Relaxed point defects in Mo2S2Se4Si (P21/c)

Each is one defect in a periodic cell, named by the atoms that it adds and removes. Nearby atoms may have rearranged, and its site needn't be the most stable one. Unless it was free, the lattice is the bulk crystal's, which may come from another functional.

One interstitial H atom (HMo16S16Se32Si8, atomic moments summing to 0.9 μB), loosely relaxed in HSE06:
73
Lattice="0.3607 6.4393 -5.6676 0.3607 -6.4393 -5.6676 -23.2786 0 0.0647" pbc="T T T"
Mo -19.462 -0.788 -10.576
Se -12.111 0.307 -9.955
Se -7.496 -0.334 -9.666
Mo -2.537 -0.806 -9.174
Mo -2.529 2.415 -9.17
S -21.08 -0.792 -8.808
S -21.073 2.402 -8.814
Se -17.907 -0.792 -8.614
Si -13.395 1.609 -8.616
Se -17.924 2.423 -8.61
Se -4.261 -2.418 -8.33
Si -8.799 -1.608 -8.324
Se -4.256 0.808 -8.32
S -1.099 -2.413 -8.124
S -1.096 0.801 -8.125
Mo -19.636 -2.422 -7.811
Mo -19.638 0.797 -7.745
Mo -19.679 4.016 -7.629
Se -14.695 0.333 -7.272
Se -12.286 -3.531 -7.123
Se -12.292 2.914 -7.125
Se -10.083 -0.309 -6.982
Se -7.676 -2.888 -6.832
Se -7.676 3.551 -6.832
Mo -2.71 -5.638 -6.337
Mo -2.718 -2.418 -6.34
Mo -2.71 0.801 -6.337
Mo -2.717 4.022 -6.34
S -21.281 -2.423 -6.073
S -21.268 -5.647 -5.985
S -21.269 0.812 -5.984
Se -18.07 -2.417 -5.856
S -21.283 4.016 -5.889
Se -18.079 -5.642 -5.772
Si -13.572 -4.829 -5.782
Se -18.078 0.798 -5.771
Si -13.572 1.613 -5.781
Se -18.086 4.024 -5.721
Se -4.436 -4.032 -5.486
Si -8.979 -1.613 -5.49
Se -4.441 -0.807 -5.496
Se -4.436 2.407 -5.486
Si -8.979 4.826 -5.491
Se -4.441 5.633 -5.496
S -1.276 -4.025 -5.291
S -1.278 -0.811 -5.29
S -1.276 2.414 -5.291
S -1.279 5.629 -5.29
Mo -19.818 -4.023 -5.001
Mo -19.824 -0.816 -5.005
Mo -19.815 2.387 -4.905
Se -14.875 -3.551 -4.443
Se -14.871 2.888 -4.436
Se -12.468 0.305 -4.292
Se -10.263 -2.913 -4.148
H -19.868 -2.418 -4.128
Se -10.263 3.527 -4.148
Se -7.856 -0.334 -3.998
Mo -2.897 -0.807 -3.506
Mo -2.891 2.414 -3.503
S -21.434 -0.807 -3.143
S -21.438 2.387 -3.141
Se -18.288 -0.83 -2.952
Si -13.75 1.604 -2.947
Se -18.263 2.385 -2.936
Se -4.621 -2.418 -2.662
Si -9.159 -1.609 -2.657
Se -4.617 0.808 -2.652
S -1.458 -2.413 -2.455
S -1.457 0.801 -2.457
Mo -19.997 0.799 -2.078
Se -15.052 0.327 -1.606
Se -10.444 -0.309 -1.314

One interstitial H atom (HMo16S16Se32Si8, charge -1), loosely relaxed in HSE06:
73
Lattice="0.3607 6.4393 -5.6676 0.3607 -6.4393 -5.6676 -23.2786 0 0.0647" pbc="T T T"
Se -12.456 -0.114 -9.978
Se -7.491 -0.283 -9.671
Mo -2.539 -0.802 -9.173
Mo -2.532 2.419 -9.17
S -21.095 -0.805 -8.814
Si -13.375 1.613 -8.781
S -21.094 2.407 -8.817
Se -17.931 -0.81 -8.618
Se -17.934 2.413 -8.603
Se -4.264 -2.413 -8.33
Si -8.796 -1.567 -8.329
Se -4.258 0.812 -8.319
S -1.1 -2.409 -8.123
S -1.098 0.806 -8.124
Mo -19.662 -2.419 -7.771
Mo -19.656 0.801 -7.763
Se -12.29 2.929 -7.273
Se -14.678 0.38 -7.23
Se -12.259 -3.477 -7.027
Se -10.087 -0.274 -6.998
Se -7.64 -2.816 -6.828
Se -7.639 3.62 -6.836
Mo -2.712 -5.634 -6.336
Mo -2.72 -2.413 -6.34
Mo -2.712 0.805 -6.336
Mo -2.72 4.026 -6.34
S -21.276 -5.633 -5.982
S -21.273 -2.421 -5.981
S -21.275 0.805 -5.981
S -21.278 4.022 -5.98
Se -18.11 -5.642 -5.786
Se -18.114 -2.412 -5.788
Se -18.108 0.803 -5.774
Si -13.541 1.684 -5.827
Se -18.117 4.027 -5.787
Si -13.491 -4.742 -5.584
Se -4.439 -4.028 -5.486
Si -8.967 -1.545 -5.495
Se -4.444 -0.803 -5.495
Se -4.439 2.411 -5.486
Si -8.977 4.864 -5.49
Se -4.444 5.637 -5.495
S -1.278 -4.021 -5.29
S -1.28 -0.807 -5.29
S -1.278 2.418 -5.291
S -1.28 5.632 -5.289
Mo -19.831 -4.03 -4.933
Mo -19.843 -0.806 -4.934
Mo -19.838 2.413 -4.933
Mo -19.844 5.635 -4.936
Se -15.334 -3.912 -4.475
Se -14.747 3.019 -4.443
H -12.713 -3.924 -4.333
Se -12.353 0.483 -4.296
Se -10.213 -2.863 -4.15
Se -10.207 3.526 -4.145
Se -7.856 -0.247 -4
Mo -2.9 -0.802 -3.506
Mo -2.892 2.419 -3.502
S -21.46 -0.806 -3.15
S -21.456 2.411 -3.149
Se -18.294 -0.812 -2.949
Si -13.707 1.696 -2.912
Se -18.29 2.41 -2.945
Se -4.624 -2.413 -2.662
Si -9.147 -1.545 -2.656
Se -4.618 0.812 -2.651
S -1.46 -2.409 -2.455
S -1.458 0.805 -2.457
Mo -20.029 -2.417 -2.102
Mo -20.021 0.801 -2.101
Se -14.985 0.425 -1.621
Se -10.458 -0.287 -1.305
